Relaxed structures: amorphous SiO2/HfO2 with an oxide layer of 75% Ca and 25% Al

Each slab has the added oxide between SiO2 below and HfO2 above. Learned potentials melted, quenched and relaxed it. DFT then relaxed only its middle, for up to 12 steps.

A slab (Al2Ca6Hf24O105Si24), relaxed in r2SCAN:
161
Lattice="10.5 0 0 0 10.5 0 0 0 29" pbc="T T F"
O 1.267 0.123 5.467
O 2.345 2.781 5.639
O 0.49 7.967 5.571
O 6.557 0.323 5.661
O 9.202 10.196 5.708
O 3.813 0.568 5.779
O 9.549 5.747 5.96
Si 0.176 9.542 6.039
Si 2.338 1.19 6.096
O 1.743 5.409 6.124
O 5.148 8.707 6.068
O 7.135 4.186 6.285
Si 5.132 10.328 6.324
O 4.388 4.452 6.352
Si 0.481 6.482 6.357
O 7.004 6.656 6.38
Si 2.765 4.144 6.494
Si 7.849 10.387 6.592
Si 8.097 5.47 6.66
Si 6.256 7.944 6.999
Si 5.749 4.013 7.175
O 7.51 8.94 7.263
O 1.971 1.234 7.68
O 5.652 2.505 7.729
O 0.181 9.492 7.653
O 5.297 0.058 7.95
O 7.8 0.941 7.854
O 0.517 6.892 7.931
O 2.685 3.723 8.064
O 8.501 5.274 8.236
O 5.387 7.601 8.33
Si 6.307 1.23 8.501
O 5.978 4.854 8.566
Si 0.326 8.301 8.721
Si 2.272 2.344 8.809
Si 7.36 5.13 9.38
O 1.588 8.763 9.646
O 9.551 8.136 9.734
O 3.416 1.704 9.783
O 1.131 2.857 9.861
Si 5.607 7.324 9.905
O 6.431 1.29 10.093
O 7.007 6.508 10.143
O 7.886 4.032 10.425
O 4.335 6.622 10.585
O 5.976 8.757 10.591
O 2.265 5.13 10.902
Si 1.529 3.723 11.197
Si 1.722 9.052 11.241
Si 3.268 1.379 11.367
Si 9.572 7.97 11.351
O 2.468 10.47 11.576
Si 6.302 1.234 11.7
Si 3.159 6.309 11.675
O 9.979 6.467 11.774
O 2.45 7.784 11.886
O 0.205 9.042 11.877
Si 7.273 3.96 11.953
O 5.786 4.417 12.005
O 4.724 1.405 12.063
O 2.49 2.661 12.055
O 0.227 3.95 12.095
Si 6.64 8.798 12.062
O 8.195 8.273 12.155
O 7.324 2.325 12.359
O 6.767 10.37 12.422
Si 9.941 5.175 12.787
O 8.379 4.703 12.927
O 5.688 7.897 12.97
O 3.306 5.83 13.182
Ca 4.418 3.925 13.632
O 0.089 5.725 14.168
Si 5.428 7.553 14.565
Ca 8.15 2.007 14.739
Ca 8.869 7.354 14.806
O 10.078 3.086 14.941
O 6.156 3.237 14.895
O 5.601 5.968 14.888
Ca 2.195 6.923 15.04
O 3.668 2.235 15.069
O 4.065 8.194 15.084
Ca 1.49 1.957 15.209
O 6.78 8.218 15.2
O 8.632 10.288 15.364
O 8.525 5.366 15.763
O 5.766 0.299 16.003
O 1.217 0.018 16.083
Hf 10.377 4.609 16.124
Hf 6.681 4.777 16.116
Al 7.091 9.691 16.068
O 0.062 7.861 16.157
Hf 5.144 2.169 16.392
O 1.849 5.165 16.443
Ca 3.392 9.883 16.494
Hf 10.058 9.785 16.738
O 7.373 2.72 16.934
O 4.778 4.259 17.166
O 0.792 2.961 17.262
O 2.373 8.032 17.474
O 7.841 9.039 17.496
O 3.218 1.944 17.593
Hf 2.57 3.854 17.895
O 7.089 5.405 18.01
Al 0.721 7.324 18.016
O 9.401 0.808 18.143
O 10.128 5.784 18.082
O 5.6 1.682 18.457
O 10.264 8.754 18.546
Hf 7.605 1.939 18.772
O 4.018 9.993 18.802
O 4.585 6.776 19.042
Hf 0.346 1.948 19.069
Hf 5.326 4.959 19.092
Hf 3.286 8.188 19.244
O 9.216 3.232 19.271
Hf 8.653 5.222 19.312
Hf 8.449 8.927 19.341
Hf 3.883 1.412 19.45
O 3.928 3.61 19.5
O 1.713 0.544 19.648
O 1.494 3.531 19.618
O 7.351 0.082 19.745
O 1.603 7.119 19.668
O 6.864 3.702 19.752
O 7.855 7.085 19.794
O 0.135 1.825 21.298
O 5.381 1.83 21.303
O 0.127 5.328 21.301
O 5.379 5.324 21.288
O 0.128 8.819 21.303
O 5.382 8.82 21.296
O 2.659 1.823 21.497
O 7.908 1.827 21.491
O 2.653 5.324 21.49
O 7.906 5.327 21.5
O 2.656 8.822 21.491
O 7.907 8.828 21.504
Hf 1.544 0.073 21.782
Hf 6.795 0.077 21.787
Hf 1.543 3.573 21.781
Hf 6.792 3.577 21.781
Hf 1.538 7.074 21.785
Hf 6.794 7.076 21.781
Hf 4.127 1.824 22.886
Hf 9.379 1.826 22.88
Hf 4.129 5.323 22.873
Hf 9.377 5.325 22.889
Hf 4.128 8.821 22.879
Hf 9.379 8.825 22.89
O 5.42 7.07 23.249
O 0.172 0.076 23.253
O 2.981 0.072 23.309
O 5.421 0.073 23.254
O 8.232 0.082 23.315
O 0.172 3.577 23.253
O 2.981 3.575 23.307
O 5.421 3.58 23.253
O 8.23 3.574 23.31
O 0.171 7.076 23.263
O 2.98 7.074 23.306
O 8.229 7.077 23.315

A slab (Al2Ca6Hf24O105Si24), relaxed in r2SCAN:
161
Lattice="10.5 0 0 0 10.5 0 0 0 29" pbc="T T F"
O 7.506 3.908 5.256
O 5.923 6.235 5.446
O 10.264 2.8 5.534
Si 8.931 3.667 6.043
Si 6.281 4.722 6.018
O 4.933 3.802 6.09
O 3.517 6.931 6.075
O 5.306 8.948 6.088
O 1.143 0.468 6.164
O 2.437 2.69 6.17
Si 5.055 7.336 6.312
O 4.754 1.205 6.382
Si 0.943 2.064 6.449
O 9.44 5.187 6.352
O 1.452 8.335 6.57
Si 3.985 2.627 6.719
O 1.377 5.684 6.895
Si 4.836 10.209 7.047
Si 2.263 7.018 7.078
Si 1.723 9.815 7.149
O 8.547 2.899 7.425
O 6.855 5.044 7.507
O 3.308 9.922 7.474
Si 10.419 5.594 7.574
O 5.298 7.05 7.899
O 0.447 2.175 8.019
O 3.798 2.827 8.323
O 10.167 6.987 8.35
O 5.816 10.239 8.352
Si 6.586 6.3 8.491
Si 9.658 3 8.604
O 7.691 7.498 8.556
O 1.031 9.946 8.57
O 2.628 7.058 8.659
O 10.247 4.505 8.756
Si 9.074 7.516 9.405
O 9.037 2.399 9.937
Si 3.864 2.581 9.914
Si 5.182 10.163 9.857
O 6.539 5.704 10.004
O 9.578 8.922 10.001
O 4.073 8.973 9.983
Si 2.977 7.783 10.068
Si 0.577 9.59 10.072
O 4.626 1.167 10.158
O 4.404 3.998 10.582
O 2.436 2.382 10.664
O 8.93 6.527 10.699
O 1.61 8.461 10.656
O 6.371 9.79 10.868
O 0.45 0.369 11.024
O 3.462 6.556 11.001
Si 7.652 5.642 11.197
Si 8.378 2.539 11.416
O 7.049 1.667 11.62
O 8.067 4.134 11.578
Si 3.773 5.101 11.631
Si 6.684 0.167 12.208
Si 2.437 2.786 12.249
O 2.4 4.436 12.257
O 9.412 1.943 12.495
O 7.122 6.454 12.501
Si 0.162 0.879 12.568
O 4.719 5.386 12.916
O 5.305 0.281 13.049
O 1.295 1.981 13.01
O 3.845 2.458 12.952
O 7.739 9.979 13.167
Ca 9.171 8.323 13.339
O 0.197 10.074 13.486
Si 6.114 5.874 13.674
Si 4.466 1.348 13.973
O 6.829 4.591 14.307
O 3.443 0.552 14.838
O 5.656 2.088 14.809
O 5.658 6.901 14.805
O 1.817 7.24 15.046
Ca 1.954 9.527 14.986
O 9.222 6.943 15.055
Ca 3.48 5.862 15.195
Ca 6.971 0.369 15.335
O 9.097 1.2 15.436
Al 6.064 3.607 15.544
Ca 9.417 3.321 15.685
O 4.594 4.226 16.222
Hf 0.318 6.741 16.207
O 0.672 4.74 16.306
Ca 7.393 6.979 16.41
O 8.106 9.291 16.418
Al 9.561 10.357 16.364
O 0.333 9.184 16.476
O 7.376 3.548 16.682
O 6.402 0.563 17.895
O 9.145 5.884 17.856
O 2.581 2.859 17.986
O 2.704 5.465 18.024
O 9.597 0.352 18.1
O 9.679 3.192 18.096
O 0.986 7.276 18.083
Hf 4.222 4.2 18.21
O 2.295 10.453 18.194
Hf 1.046 4.079 18.291
O 6.062 5.264 18.257
O 6.67 7.911 18.416
Hf 7.672 9.579 18.404
Hf 7.919 4.289 18.482
Hf 0.696 9.334 18.643
O 9.258 8.514 19.085
O 4.596 2.652 19.391
Hf 2.647 1.338 19.529
O 4.161 7.796 19.467
Hf 6.023 1.335 19.712
Hf 9.643 1.675 19.691
O 7.724 2.702 19.719
Hf 5.782 6.691 19.715
Hf 9.785 6.75 19.686
Hf 2.508 6.793 19.67
O 0.912 2.632 19.812
O 0.809 5.312 20.002
O 4.23 5.31 20.124
O 7.907 5.649 20.135
O 7.779 0.113 20.179
O 0.702 0.212 20.191
O 4.343 0.252 20.195
O 0.996 8.033 20.28
O 2.569 1.321 21.812
O 6.07 1.325 21.812
O 9.57 1.32 21.813
O 2.568 6.569 21.796
O 6.066 6.572 21.795
O 9.572 6.569 21.799
O 2.569 4.039 21.996
O 6.071 4.044 21.999
O 9.573 4.039 21.994
O 2.568 9.294 22.003
O 6.07 9.297 22.006
O 9.569 9.293 22.003
Hf 0.821 5.156 22.278
Hf 4.319 5.155 22.277
Hf 7.823 5.155 22.275
Hf 0.819 10.408 22.294
Hf 4.319 10.408 22.294
Hf 7.821 10.409 22.296
Hf 2.57 2.571 23.394
Hf 6.071 2.573 23.393
Hf 9.572 2.573 23.393
Hf 2.568 7.814 23.385
Hf 6.069 7.815 23.385
Hf 9.569 7.817 23.386
O 7.818 6.521 23.749
O 0.823 1.274 23.77
O 4.321 1.273 23.769
O 7.821 1.276 23.771
O 0.82 3.718 23.812
O 4.319 3.716 23.81
O 7.823 3.718 23.808
O 0.822 6.519 23.754
O 4.318 6.518 23.753
O 0.817 8.961 23.816
O 4.317 8.959 23.814
O 7.82 8.961 23.818

A slab (Al2Ca6Hf24O105Si24), relaxed in r2SCAN:
161
Lattice="10.5 0 0 0 10.5 0 0 0 29" pbc="T T F"
O 0.204 5.249 5.462
O 2.096 7.242 5.595
O 9.776 2.42 5.717
O 10 7.893 5.817
O 7.37 8.236 5.8
O 7.091 1.838 5.862
O 4.869 7.239 5.931
O 8.949 10.359 5.926
Si 0.604 6.722 6.082
Si 8.625 1.405 6.348
Si 10.411 3.842 6.299
Si 3.409 7.758 6.44
Si 8.78 8.806 6.399
O 4.255 3.054 6.467
O 3.461 9.398 6.464
Si 5.748 2.313 6.75
Si 6.324 7.329 6.653
O 7.015 5.874 6.842
O 1.421 3.504 6.882
O 9.135 4.276 7.211
O 5.224 0.851 7.271
Si 2.862 2.906 7.388
Si 3.783 0.12 7.495
O 2.651 1.291 7.458
O 6.499 3.457 7.622
Si 7.624 4.631 7.666
O 0.657 6.54 7.7
O 3.221 7.095 7.918
O 8.755 1.414 7.992
O 8.639 8.682 8.047
O 6.136 8.044 8.116
Si 1.826 6.92 8.741
O 3.176 3.6 8.847
Si 7.291 8.768 9.006
O 3.758 9.966 8.956
O 7.843 4.937 9.229
O 7.026 10.352 9.254
Si 8.214 0.965 9.43
O 1.338 8.211 9.541
O 2.295 5.855 9.861
Si 2.303 4.279 10.052
O 7.455 2.157 10.249
O 0.7 3.992 10.27
O 9.39 0.467 10.356
Al 7.531 3.86 10.531
O 7.766 8.101 10.45
Si 3.6 10.344 10.501
O 3.786 1.423 10.871
O 9.711 6.305 10.89
Si 1.342 8.62 11.115
O 2.137 10.05 11.107
O 4.829 9.555 11.216
Si 10.262 4.826 11.332
Si 9.032 7.705 11.399
O 3.02 3.829 11.458
O 10.254 8.78 11.54
O 8.956 3.882 11.643
O 6.285 4.145 11.735
Ca 8.77 1.284 12.142
Si 3.394 2.401 12.066
O 2.046 7.659 12.15
Si 5.408 9.53 12.698
O 0.41 4.98 12.798
O 6.623 0.069 13.012
O 8.604 7.606 13.008
O 2.291 1.825 13.138
O 4.661 2.496 13.128
Si 5.98 3.492 13.123
O 5.708 8.016 13.245
O 10.175 2.047 13.809
O 7.225 2.626 13.802
Ca 0.91 6.927 13.77
O 4.256 9.914 13.818
Ca 9.271 4.07 13.936
Si 1.112 1.607 14.238
O 5.553 4.648 14.197
Al 7.014 0.963 14.534
Hf 8.265 8.605 14.726
O 8.482 0.026 14.785
Hf 4.559 8.157 14.883
O 1.417 0.198 14.981
Ca 3.858 1.23 15.07
O 2.962 4.858 15.077
O 2.567 7.831 15.128
O 1.592 2.627 15.521
Si 4.561 4.739 15.458
O 0.302 5 15.57
O 9.836 7.952 15.677
O 6.422 8.733 15.725
O 5.923 1.211 15.893
Si 1.681 4.236 15.853
O 4.982 6.196 16.096
O 4.652 3.459 16.422
Hf 2.041 9.308 16.362
O 4.014 9.564 16.374
Ca 0.087 6.503 17.297
O 1.783 4.21 17.503
Hf 5.936 9.531 17.585
O 2.016 0.476 17.737
Ca 0.537 2.118 17.702
O 7.336 0.64 17.805
Hf 5.762 2.302 17.781
O 6.857 4.261 17.825
O 7.249 7.688 17.846
O 1.769 7.935 17.825
Hf 5.767 6.224 18.042
O 4.806 0.527 18.38
O 4.747 8.012 18.388
O 4.075 2.782 18.941
O 4.044 5.68 18.931
O 9.197 2.505 18.956
O 9.151 5.938 18.997
O 9.328 9.46 19.209
Hf 2.717 4.216 19.329
Hf 3.083 0.844 19.363
Hf 8.108 4.196 19.391
Hf 2.957 7.578 19.355
Hf 8.255 0.659 19.496
Hf 8.28 7.797 19.527
O 1.621 2.423 19.722
O 6.756 2.427 19.745
O 1.627 5.976 19.775
O 6.74 5.972 19.821
O 6.803 9.456 19.763
O 2.612 9.464 19.944
O 4.885 0.705 21.345
O 10.136 0.706 21.344
O 4.885 4.205 21.346
O 10.136 4.204 21.341
O 4.886 7.704 21.343
O 10.135 7.71 21.343
O 2.164 0.709 21.538
O 7.414 0.702 21.543
O 2.164 4.208 21.54
O 7.412 4.201 21.54
O 2.163 7.71 21.535
O 7.413 7.706 21.541
Hf 1.05 2.458 21.826
Hf 6.298 2.452 21.829
Hf 1.05 5.959 21.823
Hf 6.299 5.953 21.828
Hf 1.047 9.459 21.824
Hf 6.299 9.454 21.829
Hf 3.633 0.706 22.93
Hf 8.887 0.704 22.931
Hf 3.635 4.207 22.931
Hf 8.886 4.203 22.927
Hf 3.633 7.707 22.926
Hf 8.886 7.706 22.929
O 4.93 2.454 23.303
O 10.181 2.458 23.299
O 4.932 5.958 23.302
O 10.182 5.958 23.297
O 4.924 9.454 23.297
O 10.177 9.459 23.299
O 2.488 2.458 23.355
O 7.739 2.455 23.357
O 2.489 5.959 23.35
O 7.741 5.953 23.352
O 2.483 9.458 23.354
O 7.734 9.455 23.362

A slab (Al2Ca6Hf24O105Si24), relaxed in r2SCAN:
161
Lattice="10.5 0 0 0 10.5 0 0 0 28" pbc="T T F"
O 7.592 0.254 5.089
O 5.003 0.852 5.08
O 8.409 8.034 5.095
O 10.147 10.115 5.315
O 2.281 0.068 5.366
O 4.732 4.597 5.529
O 7.334 5.437 5.467
O 6.743 2.852 5.635
Si 8.635 9.6 5.617
Si 6.46 1.243 5.75
O 3.147 2.494 5.833
O 2.041 4.934 5.803
Si 3.574 0.929 5.878
O 9.927 5.965 5.9
Si 8.407 6.592 5.925
Si 6.264 4.363 6.085
Si 3.355 4.049 6.218
Si 0.918 10.482 6.264
Si 0.693 5.272 6.671
O 0.814 1.424 6.986
O 8.428 9.501 7.226
O 6.341 0.931 7.342
O 0.218 3.897 7.335
O 3.861 0.274 7.354
O 7.872 6.981 7.417
O 5.873 8.886 7.533
O 0.94 9.397 7.468
O 6.105 4.55 7.716
O 3.555 4.084 7.843
O 1.153 6.205 7.898
Si 7.405 8.448 7.922
Si 5.293 10.36 7.994
Si 0.314 2.493 8.077
O 9.287 2.164 8.47
Si 4.897 4.13 8.757
Si 0.891 9.493 9.076
O 1.167 2.542 9.451
Si 1.038 6.475 9.478
O 7.715 8.471 9.499
O 10.138 10.389 9.525
O 2.318 10.097 9.558
Si 9.132 1.138 9.727
O 4.799 5.461 9.696
O 0.696 8.035 9.701
O 5.102 10.373 9.658
O 4.969 2.869 9.796
O 3.969 8.073 9.759
O 7.612 0.616 9.882
O 10.362 5.622 10.19
O 2.383 6.072 10.247
Si 3.568 9.515 10.37
Si 3.913 6.577 10.481
Si 6.396 0.111 10.794
O 9.637 1.936 11.037
Si 0.745 2.355 11.043
O 7.162 6.5 11.003
Si 7.689 8.026 11.067
Si 5.467 2.849 11.372
O 6.684 3.897 11.37
O 6.615 9.227 11.602
O 1.608 1.25 11.739
O 5.966 1.334 11.71
Si 10.482 5.134 11.743
O 0.847 3.777 11.82
O 3.657 9.888 11.873
Si 7.383 5.224 11.978
O 4.313 6.802 11.986
O 8.934 8.098 12.042
O 8.948 4.816 12.204
O 4.443 3.167 12.585
O 0.552 6.236 12.758
Al 10.226 7.772 13.199
O 0.903 8.991 13.171
O 6.875 5.546 13.447
Hf 1.687 0.217 13.478
Ca 4.481 8.766 13.617
Ca 4.72 5.508 13.686
O 2.476 2.329 14.15
Si 4.09 2.564 14.16
O 0.202 1.069 14.543
O 5.088 1.351 14.565
Ca 8.68 5.25 14.676
O 3.086 10.245 14.77
O 3.736 7.081 14.855
O 9.815 7.261 14.869
Al 0.94 2.595 15.037
O 4.324 3.877 15.044
O 0.117 4.157 15.127
Ca 1.633 6.12 15.157
Ca 7.195 1.082 15.49
O 5.502 9.031 15.66
Hf 4.344 0.196 16.38
O 6.309 2.75 16.627
O 5.819 5.719 16.705
Hf 4.588 7.43 16.666
O 8.426 9.228 16.722
O 0.966 2.433 16.775
O 3.632 2.077 16.95
O 8.79 2.314 16.853
O 3.247 5.589 16.88
O 8.546 5.612 16.864
Hf 9.602 7.541 16.937
Ca 10.093 0.4 16.959
Hf 4.741 3.936 17.124
O 3.408 9.086 17.074
Hf 10.042 3.98 17.335
O 0.553 5.968 17.262
O 0.618 8.707 17.319
O 6.182 0.363 17.55
Hf 7.357 2.354 18.346
O 6.055 7.679 18.271
Hf 2.173 2.131 18.436
Hf 7.119 5.814 18.36
Hf 7.285 9.35 18.378
Hf 2.122 5.573 18.506
Hf 2.102 9.339 18.545
O 0.969 0.525 18.604
O 6.1 4.07 18.719
O 0.895 3.885 18.78
O 8.616 7.48 18.808
O 3.446 0.43 18.927
O 8.426 0.513 18.929
O 3.431 3.939 18.868
O 8.639 3.968 18.881
O 3.024 7.402 18.923
O 2.172 2.219 20.562
O 7.421 2.223 20.573
O 2.17 5.723 20.567
O 7.417 5.725 20.579
O 2.168 9.214 20.562
O 7.415 9.218 20.575
O 4.701 2.218 20.763
O 9.948 2.22 20.768
O 4.7 5.719 20.76
O 9.946 5.72 20.767
O 4.697 9.216 20.769
O 9.944 9.216 20.771
Hf 3.588 0.467 21.046
Hf 3.586 3.968 21.045
Hf 3.583 7.467 21.048
Hf 8.836 0.468 21.057
Hf 8.834 3.969 21.06
Hf 8.83 7.468 21.062
Hf 0.926 2.216 22.151
Hf 6.171 2.217 22.157
Hf 0.921 5.717 22.153
Hf 6.165 5.718 22.16
Hf 0.924 9.214 22.152
Hf 6.169 9.216 22.16
O 2.219 0.465 22.516
O 7.466 0.47 22.528
O 2.219 3.964 22.519
O 7.465 3.965 22.534
O 2.219 7.47 22.526
O 7.466 7.472 22.54
O 5.024 0.469 22.579
O 10.279 0.468 22.58
O 5.022 3.97 22.577
O 10.278 3.97 22.582
O 5.022 7.464 22.579
O 10.277 7.465 22.584

A slab (Al2Ca6Hf24O105Si24), relaxed in r2SCAN:
161
Lattice="10.5 0 0 0 10.5 0 0 0 29" pbc="T T F"
O 1.678 7.81 5.36
O 2.26 10.498 5.593
O 1.025 2.388 5.803
O 9.948 6.637 5.825
O 1.518 5.007 5.858
O 4.038 8.484 6.012
O 7.526 5.428 6.131
Si 1.042 6.544 6.142
Si 2.509 8.99 6.118
Si 2.102 1.363 6.468
O 3.497 2.172 6.458
O 5.747 3.474 6.533
O 5.216 6.1 6.493
O 5.687 0.768 6.618
Si 0.705 3.779 6.578
O 9.637 4.157 6.551
Si 9.001 5.64 6.68
Si 6.244 4.941 6.979
Si 4.938 7.596 7.021
Si 4.978 2.168 7.073
O 6.199 8.6 7.293
O 1.365 6.654 7.741
O 2.074 9.091 7.671
Si 6.011 10.142 7.759
O 1.629 1.094 8.017
O 0.963 3.523 8.18
O 8.922 6.267 8.172
O 7.383 0.137 8.427
O 4.189 7.248 8.389
O 9.574 1.588 8.476
O 6.573 4.87 8.586
O 4.911 2.234 8.716
Si 1.471 7.997 8.666
Si 0.591 2.062 8.82
O 4.709 10.22 8.785
O 10.448 8.305 9.093
Si 8.236 1.189 9.295
Si 6.069 3.391 9.329
O 7.431 2.583 9.421
Si 9.423 7.093 9.45
Si 3.794 7.224 9.955
O 2.254 7.67 10.004
O 8.107 7.621 10.232
O 0.966 2.049 10.409
Si 4.487 10.074 10.384
O 10.284 6.156 10.452
O 3.16 0.46 10.71
O 3.901 5.792 10.672
O 8.589 0.653 10.786
O 5.613 3.822 10.817
O 4.476 8.46 10.774
O 3.149 3.22 11.127
Si 2.389 1.783 11.219
O 5.697 0.105 11.292
Si 4.207 4.404 11.485
Si 7.692 7.421 11.795
Si 10.479 6.423 12.05
O 6.399 6.524 12.032
O 8.605 2.883 12.206
Si 8.567 1.278 12.322
O 0.728 7.847 12.388
O 7.474 8.882 12.427
O 8.888 6.571 12.536
Ca 7.126 4.458 12.633
Si 6.349 10.024 12.699
O 1.99 1.598 12.765
Ca 0.177 3.253 12.848
O 0.764 5.282 12.761
O 4.5 4.694 13.019
O 7.252 0.79 13.157
O 9.908 0.887 13.167
Ca 4.835 7.048 13.472
O 5.2 9.416 13.655
Al 0.967 0.625 13.876
Si 1.2 8.038 13.923
O 1.706 9.574 14.087
O 2.608 7.179 14.257
O 6.685 3.701 14.636
O 0.008 7.642 14.91
O 9.875 3.778 15.133
Ca 3.715 10.257 15.118
Ca 4.513 3.541 15.205
O 2.363 4.625 15.248
O 1.383 1.469 15.349
Si 2.823 6.15 15.572
O 4.443 6.227 15.837
O 4.886 1.419 15.884
Hf 7.948 3.849 16.011
O 8.267 5.784 15.955
Hf 1.045 3.299 16.159
Hf 10.02 6.408 16.401
O 1.823 6.773 16.672
O 2.766 2.849 17.326
O 7.401 2.251 17.397
O 6.534 4.526 17.473
O 3.644 10.077 17.527
O 10.229 2.334 17.584
O 0.435 4.851 17.566
Hf 5.294 0.916 17.704
O 10.307 10.141 17.756
O 6.945 10.237 17.762
Ca 1.655 0.9 17.868
Hf 5.365 6.078 17.947
O 6.927 7.332 17.984
O 3.401 5.313 18.137
O 9.863 7.37 18.066
Hf 8.73 0.85 18.17
Al 1.774 6.027 18.359
O 5.057 2.41 19.007
O 1.828 7.639 19.112
Hf 3.273 3.541 19.179
Hf 6.985 3.533 19.245
O 4.819 7.64 19.178
Hf 0.03 8.808 19.213
Hf 6.714 8.799 19.21
Hf 10.4 3.53 19.307
Hf 3.378 8.973 19.291
O 1.609 2.425 19.578
O 8.668 2.118 19.671
O 8.63 4.699 19.656
O 5.388 4.905 19.72
O 8.62 9.764 19.681
O 1.666 10.078 19.739
O 5.143 10.152 19.695
O 1.525 4.939 19.781
O 3.392 3.657 21.388
O 6.894 3.657 21.389
O 10.394 3.659 21.391
O 3.394 8.907 21.377
O 6.891 8.909 21.378
O 10.394 8.912 21.375
O 3.393 0.933 21.572
O 6.893 0.934 21.575
O 10.393 0.938 21.573
O 3.394 6.181 21.583
O 6.894 6.181 21.581
O 10.394 6.184 21.571
Hf 1.642 5.066 21.872
Hf 5.143 5.067 21.873
Hf 8.644 5.066 21.873
Hf 1.642 10.319 21.859
Hf 5.142 10.317 21.857
Hf 8.643 10.32 21.858
Hf 3.393 2.399 22.967
Hf 6.893 2.399 22.969
Hf 10.393 2.4 22.971
Hf 3.394 7.655 22.964
Hf 6.894 7.656 22.964
Hf 10.394 7.654 22.958
O 1.644 3.693 23.344
O 5.142 3.692 23.342
O 8.642 3.692 23.346
O 1.642 8.945 23.33
O 5.141 8.946 23.331
O 8.64 8.945 23.327
O 1.643 1.25 23.39
O 5.141 1.25 23.388
O 8.643 1.25 23.392
O 1.639 6.505 23.393
O 5.144 6.506 23.396
O 8.647 6.506 23.393

A slab (Al2Ca6Hf24O105Si24), relaxed in r2SCAN:
161
Lattice="10.5 0 0 0 10.5 0 0 0 29" pbc="T T F"
O 5.72 2.302 5.433
O 0.426 2.668 5.368
O 3.056 2.138 5.49
O 8.345 2.953 5.52
O 6.562 4.777 5.998
Si 6.883 3.196 6.128
Si 9.728 3.36 6.228
Si 4.426 1.811 6.281
Si 1.737 2.535 6.323
O 4.343 6.039 6.323
O 10.031 4.957 6.353
O 3.531 8.483 6.401
O 1.696 6.511 6.501
O 4.562 0.267 6.657
Si 3.181 6.99 6.903
Si 5.746 5.693 7.047
O 1.871 3.975 7.092
Si 0.891 5.282 7.193
O 1.403 1.349 7.4
O 6.633 6.939 7.535
Si 4.098 9.515 7.524
O 4.299 2.592 7.704
O 6.863 2.815 7.723
O 9.836 2.84 7.782
O 9.449 0.381 8.257
Si 0.095 1.511 8.355
O 5.412 4.876 8.408
O 5.341 8.984 8.413
Si 5.512 3.273 8.523
O 3.284 7.019 8.537
O 7.892 8.933 8.585
O 0.522 5.616 8.732
Si 6.588 8.017 8.739
O 2.936 9.624 8.675
Si 8.522 10.197 9.414
Si 2.663 8.247 9.51
O 7.449 0.842 9.836
O 1.101 7.904 9.834
O 0.521 1.607 9.882
O 5.506 2.688 9.999
Si 0.34 6.465 10.059
O 6.732 7.249 10.184
O 9.246 6.458 10.365
Si 6.311 1.498 10.756
O 9.222 9.768 10.844
O 3.403 8.721 10.885
O 5.273 0.279 11.009
O 2.731 0.887 11.136
O 1.272 5.7 11.146
Si 7.757 6.347 11.072
Si 1.254 1.528 11.3
O 7.093 4.848 11.298
Si 3.817 10.219 11.418
O 1.252 3.051 11.804
O 6.906 2.296 12.043
O 0.475 0.567 12.345
Si 1.068 4.576 12.275
Si 9.594 10.139 12.422
Si 6.738 3.835 12.571
O 8.124 6.706 12.629
O 5.363 7.684 12.841
O 10.101 4.867 12.852
O 3.913 10.036 13.031
O 8.454 0.451 13.194
O 10.05 8.882 13.344
O 5.368 3.929 13.38
O 2.187 4.759 13.417
Si 8.851 5.592 13.563
Si 4.963 8.907 13.736
O 7.872 4.266 13.751
Ca 4.645 5.956 14.04
O 6.14 9.794 14.414
Ca 2.168 9.907 14.537
Al 7.609 0.204 14.698
Si 2.157 4.002 14.888
O 2.607 2.412 14.995
O 9.223 6.276 14.967
O 4.014 8.419 14.971
O 1.316 7.999 15.2
Hf 9.941 8.138 15.225
Ca 4.874 2.472 15.274
O 0.669 3.838 15.508
O 3.244 4.887 15.657
O 8.56 9.578 15.694
O 7.128 1.583 15.767
Ca 8.813 3.244 15.78
O 9.972 1.297 16.075
O 5.576 6.337 16.128
Ca 2.875 7.023 16.406
Ca 5.745 8.684 16.527
O 2.084 0.221 16.593
Hf 1.201 2.106 16.733
O 4.886 0.415 16.866
O 7.899 4.902 17.274
O 10.373 8.801 17.409
Hf 9.303 0.02 17.515
O 5.443 3.238 17.461
Hf 5.919 5.286 17.712
Hf 6.328 1.362 17.867
O 10.461 3.488 17.921
O 3.804 8.636 17.883
O 0.852 6.238 17.986
O 7.301 9.867 17.955
O 2.761 2.249 18.084
Hf 3.26 0.182 18.166
Hf 9.502 5.358 18.317
O 3.822 5.837 18.332
O 0.37 1.028 18.501
O 8.304 1.712 18.576
O 6.196 7.06 18.756
Al 2.188 5.66 18.974
O 9.098 7.105 19.224
O 4.888 1.343 19.305
Hf 0.521 8.272 19.321
Hf 4.074 3.192 19.388
Hf 9.929 2.427 19.524
Hf 4.245 7.677 19.518
Hf 7.501 8.477 19.456
O 2.076 9.708 19.693
O 5.551 4.448 19.817
O 9.289 9.59 19.796
O 2.26 4.206 19.881
O 9.202 4.328 19.925
O 2.216 7.139 19.887
O 5.617 9.209 19.945
O 0.41 3.06 21.515
O 3.912 3.06 21.512
O 7.42 3.058 21.516
O 0.409 8.312 21.505
O 3.911 8.312 21.506
O 7.415 8.307 21.507
O 0.409 0.339 21.699
O 3.914 0.338 21.701
O 7.413 0.335 21.697
O 0.408 5.586 21.707
O 3.909 5.585 21.709
O 7.412 5.584 21.708
Hf 2.157 4.471 21.998
Hf 5.66 4.473 21.999
Hf 9.16 4.467 22.002
Hf 2.159 9.724 21.985
Hf 5.662 9.721 21.989
Hf 9.161 9.718 21.985
Hf 0.41 1.803 23.095
Hf 3.913 1.807 23.094
Hf 7.413 1.8 23.095
Hf 0.408 7.059 23.091
Hf 3.908 7.06 23.092
Hf 7.411 7.057 23.094
O 2.16 0.657 23.514
O 5.665 0.656 23.517
O 9.159 0.652 23.515
O 2.162 3.098 23.469
O 5.66 3.099 23.469
O 9.161 3.095 23.477
O 2.157 5.91 23.522
O 5.66 5.912 23.521
O 9.158 5.908 23.525
O 2.157 8.351 23.458
O 5.656 8.353 23.464
O 9.16 8.35 23.463
